Relaxed structures: P63/mmc Dy(0001) on Fm-3m TaN(100)

7 cells of Dy(0001) on 8 of TaN(100), with [1-100] along [011]; the film is strained by −1.0% and −2.0% in the plane and +1.3% along its normal. The learned potential PET-MAD placed the film on the substrate, for up to three pairs of terminations. DFT then relaxed up to 6 Å on each side of the interface, with the rest of the substrate held and the rest of the film rigid, and the same atoms of each slab alone.

The interface (Dy35N48Ta48), relaxed in r2SCAN+rVV10:
131
Lattice="-6.2063 0 0 -3.1032 -12.4126 0 0 0 40.32" pbc="T T F"
N -6.484 -9.41 7.451
N -3.381 -9.41 7.451
N -6.484 -6.307 7.451
N -3.381 -6.307 7.451
N -6.484 -3.204 7.451
N -3.381 -3.204 7.451
N -3.381 -0.101 7.451
N -0.277 -0.101 7.451
Ta -8.037 -10.965 7.812
Ta -4.934 -10.965 7.812
Ta -8.037 -7.862 7.812
Ta -4.934 -7.862 7.812
Ta -4.934 -4.759 7.812
Ta -1.831 -4.759 7.812
Ta -4.934 -1.655 7.812
Ta -1.831 -1.655 7.812
Ta -6.444 -9.388 9.738
Ta -3.341 -9.388 9.738
Ta -6.444 -6.285 9.738
Ta -3.341 -6.285 9.738
Ta -6.444 -3.182 9.738
Ta -3.341 -3.182 9.738
Ta -3.341 -0.079 9.738
Ta -0.238 -0.079 9.738
N -7.995 -10.936 9.989
N -4.892 -10.936 9.989
N -7.995 -7.833 9.989
N -4.892 -7.833 9.989
N -4.892 -4.73 9.989
N -1.789 -4.73 9.989
N -4.892 -1.627 9.989
N -1.789 -1.627 9.989
N -6.507 -9.402 11.992
N -3.404 -9.402 11.992
N -6.507 -6.299 11.992
N -3.404 -6.299 11.992
N -6.507 -3.196 11.992
N -3.404 -3.196 11.992
N -3.404 -0.093 11.992
N -0.301 -0.093 11.992
Ta -8.05 -10.951 12.204
Ta -4.947 -10.951 12.204
Ta -8.05 -7.848 12.204
Ta -4.947 -7.848 12.204
Ta -4.947 -4.744 12.204
Ta -1.844 -4.744 12.204
Ta -4.947 -1.641 12.204
Ta -1.844 -1.641 12.204
Ta -3.249 -9.486 14.2
Ta -6.348 -9.286 14.188
Ta -6.311 -6.353 14.204
Ta -3.431 -6.22 14.197
Ta -6.633 -3.178 14.204
Ta -3.243 -3.176 14.216
Ta -3.444 -0.134 14.198
Ta -0.116 -0.009 14.208
N -4.909 -10.983 14.413
N -7.854 -10.873 14.44
N -8.012 -7.795 14.404
N -1.761 -4.865 14.412
N -4.931 -4.607 14.413
N -4.934 -1.747 14.434
N -1.767 -1.487 14.44
N -4.747 -7.895 14.488
N -6.439 -9.333 16.428
N -6.343 -6.283 16.435
N -3.414 -6.204 16.444
N -6.601 -3.195 16.442
N -3.428 -0.179 16.442
N -3.276 -9.489 16.462
N -3.228 -3.197 16.474
N -0.142 -0.018 16.481
Ta -4.963 -11.005 16.633
Ta -8.011 -7.753 16.627
Ta -1.776 -4.872 16.648
Ta -4.937 -4.593 16.637
Ta -7.843 -10.937 16.664
Ta -4.799 -7.871 16.659
Ta -4.946 -1.762 16.662
Ta -1.774 -1.537 16.656
Ta -6.3 -9.269 18.643
Ta -6.324 -6.403 18.638
N -7.956 -10.854 18.741
Ta -3.406 -9.245 18.663
Ta -3.424 -6.404 18.665
N -1.776 -4.818 18.741
Ta -6.381 -3.161 18.685
Ta -3.427 -3.11 18.682
Ta -0.34 -0.177 18.699
Ta -3.194 -0.055 18.694
N -4.79 -10.877 18.845
N -4.858 -4.758 18.828
N -7.962 -7.851 18.934
N -1.801 -1.76 18.882
N -4.859 -1.492 18.856
N -4.857 -7.839 19.22
Dy -7.922 -10.205 21.044
Dy -1.744 -5.426 21.05
Dy -4.822 -11.141 21.233
Dy -4.859 -4.498 21.199
Dy -1.757 -2.07 21.241
Dy -4.847 -1.157 21.215
Dy -4.994 -7.802 21.497
Dy -2.826 -7.816 24.113
Dy -2.967 -11.414 24.244
Dy -2.986 -4.212 24.233
Dy -6.035 -9.598 24.305
Dy -6.037 -6.022 24.316
Dy -6.079 -2.556 24.27
Dy -2.973 -0.656 24.276
Dy -4.967 -11.355 27.034
Dy -8.07 -9.581 27.034
Dy -4.967 -7.808 27.034
Dy -1.864 -6.035 27.034
Dy -4.967 -4.262 27.034
Dy -1.864 -2.488 27.034
Dy -4.967 -0.715 27.034
Dy -2.905 -11.356 29.931
Dy -6.008 -9.582 29.931
Dy -2.905 -7.809 29.931
Dy -6.008 -6.036 29.931
Dy -2.905 -4.263 29.931
Dy -6.008 -2.489 29.931
Dy -2.905 -0.716 29.931
Dy -4.96 -11.367 32.71
Dy -8.063 -9.594 32.71
Dy -4.96 -7.821 32.71
Dy -1.856 -6.048 32.71
Dy -4.96 -4.275 32.71
Dy -1.856 -2.501 32.71
Dy -4.96 -0.728 32.71

The strained slab of P63/mmc Dy(0001) alone (Dy35), relaxed in r2SCAN+rVV10:
35
Lattice="-6.2063 0 0 -3.1032 -12.4126 0 0 0 25.6" pbc="T T F"
Dy -5.077 -11.371 7.219
Dy -8.181 -9.598 7.22
Dy -5.078 -7.824 7.22
Dy -1.974 -6.051 7.22
Dy -5.078 -4.278 7.221
Dy -1.974 -2.505 7.218
Dy -5.078 -0.732 7.223
Dy -3.027 -11.373 9.965
Dy -6.131 -9.6 9.965
Dy -3.027 -7.827 9.965
Dy -6.131 -6.054 9.965
Dy -3.027 -4.281 9.965
Dy -6.131 -2.507 9.966
Dy -3.027 -0.734 9.965
Dy -5.087 -11.372 12.805
Dy -8.19 -9.599 12.805
Dy -5.086 -7.825 12.805
Dy -1.983 -6.052 12.805
Dy -5.087 -4.279 12.805
Dy -1.983 -2.506 12.805
Dy -5.087 -0.732 12.805
Dy -3.024 -11.373 15.702
Dy -6.127 -9.6 15.702
Dy -3.024 -7.826 15.702
Dy -6.127 -6.053 15.702
Dy -3.024 -4.28 15.702
Dy -6.127 -2.507 15.702
Dy -3.024 -0.734 15.702
Dy -5.079 -11.385 18.481
Dy -8.182 -9.612 18.481
Dy -5.079 -7.838 18.481
Dy -1.976 -6.065 18.481
Dy -5.079 -4.292 18.481
Dy -1.976 -2.519 18.481
Dy -5.079 -0.745 18.481
